Relaxed surfaces of SOF2 (P21)

Miller indices refer to the conventional cell with roughly a = 6.1 Å, b = 4.3 Å, c = 5.2 Å, beta = 98.9°. A slab's termination, or an adsorbate's site, needn't be the most stable one. Unless it was free, the lattice is the bulk crystal's, which may come from another functional.

A (011) slab (16 F, 8 O and 8 S atoms), relaxed in r2SCAN+rVV10 with the first 14 atoms held:
32
Lattice="5.888 0 0 0.8892 6.4463 0 0 0 24.9653" pbc="T T F"
F 4.953 4.215 10.478
O 2.635 3.628 10.786
O 2.364 0.323 10.852
S 1.182 1.007 11.282
F 0.935 6.339 11.355
S 3.817 3.896 11.548
F 4.425 2.449 11.879
F 0.574 4.16 13.086
F 4.064 0.278 13.621
O 2.635 6.138 13.929
O 2.364 2.832 13.995
S 1.182 3.517 14.425
F 5.934 2.402 14.499
S 3.817 6.406 14.692
F 1.451 5.378 6.531
F 4.812 1.619 7.017
O 2.539 1.077 7.644
O 3.206 4.214 7.71
S 2.002 4.943 7.953
S 3.797 1.423 8.218
F 0.857 3.835 8.156
F 4.463 0.014 8.657
F 0.574 1.68 9.989
F 4.432 4.96 15.068
F 5.65 0.173 16.268
F 4.077 2.663 16.693
O 1.792 2.234 17.349
O 2.413 5.376 17.345
S 1.214 6.094 17.649
F 5.961 4.975 17.803
S 3.063 2.585 17.898
F 3.679 1.19 18.444

A (11-1) slab (16 F, 8 O and 8 S atoms), relaxed in r2SCAN+rVV10 with the first 13 atoms held:
32
Lattice="6.5074 0 0 3.2165 6.326 0 0 0 25.1782" pbc="T T F"
O 5.865 5.245 11.033
F 6.768 0.949 11.054
O 9.06 5.053 11.067
S 5.417 0.091 11.165
F 4.795 3.098 11.216
S 5.348 4.362 12.034
F 2.46 1.762 12.596
F 6.608 3.554 12.582
O 0.162 0.184 13.931
F 4.281 2.213 13.952
O 6.574 6.318 13.965
S 2.931 1.355 14.063
F 2.308 4.362 14.114
F 4.33 5.229 6.545
F 6.009 5.978 7.957
O 8.472 3.926 8.099
S 4.685 5.088 8.085
F 7.337 1.792 8.171
O 5.15 3.749 8.268
S 7.847 3.043 9.024
F 4.923 0.503 9.731
F 2.533 2.192 9.697
S 9.281 5.66 14.902
F 6.554 3.152 15.363
F 3.99 4.879 15.624
O 3.954 1.647 16.921
S 6.689 2.833 16.896
O 7.13 1.474 16.994
F 8.034 3.705 17.067
F 6.07 5.849 17.266
S 3.339 0.875 17.95
F 4.546 0.148 18.724

A (110) slab (16 F, 8 O and 8 S atoms), relaxed in r2SCAN+rVV10 with the first 16 atoms held:
32
Lattice="5.1153 0 0 -1.0235 7.0569 0 0 0 25.2754" pbc="T T F"
O -0.293 5.185 10.105
F 3.382 2.341 10.732
F 1.07 2.45 10.799
S -0.236 5.745 11.422
F 0.975 6.795 11.366
F 3.778 6.897 11.445
S 2.281 2.766 11.803
O 2.338 4.195 11.865
O -0.293 2.893 13.41
F 3.382 0.048 14.037
F 1.07 0.157 14.104
S -0.236 3.452 14.727
F 0.975 4.503 14.671
F 3.778 4.604 14.75
S 2.281 0.473 15.108
O 2.338 1.902 15.17
O 0.421 0.856 6.501
F 3.401 4.907 7.24
F 1.089 5.025 7.258
S 0.695 1.149 7.862
F 1.986 2.118 7.867
F -0.285 2.36 8.277
S 2.266 5.148 8.318
O 2.331 6.538 8.657
O 4.847 0.522 16.83
F 2.317 4.747 17.179
F 0.058 4.828 17.715
F 1.108 2.032 18.132
S -0.116 0.989 18.165
F 3.919 2.159 18.366
S 1.454 5.004 18.471
O 1.549 6.405 18.755

A (010) slab (12 F, 6 O and 6 S atoms), relaxed in r2SCAN+rVV10 with the first 8 atoms held:
24
Lattice="5.1153 0 0 -1.0235 5.7984 0 0 0 24.4189" pbc="T T F"
O 0.73 2.804 10.822
F 1.998 4.846 10.94
F -0.313 4.974 10.948
S 0.787 4.015 11.585
O 3.362 2.994 12.833
F 4.405 0.824 12.959
F 2.093 0.952 12.952
S 3.304 1.784 13.597
F 1.916 4.869 6.57
O 0.724 2.765 6.712
F -0.395 4.915 6.673
S 0.774 4.05 7.322
F 4.352 0.807 8.691
F 2.048 0.981 8.828
O 3.359 3.018 8.823
S 3.311 1.734 9.441
F -0.317 4.982 14.922
F 1.971 4.615 14.97
O 0.501 2.814 15.605
S 0.71 4.211 15.846
F 3.333 0.998 16.864
O 3.19 3.316 17.551
S 3.835 2.093 17.903
F 2.953 1.477 19.096
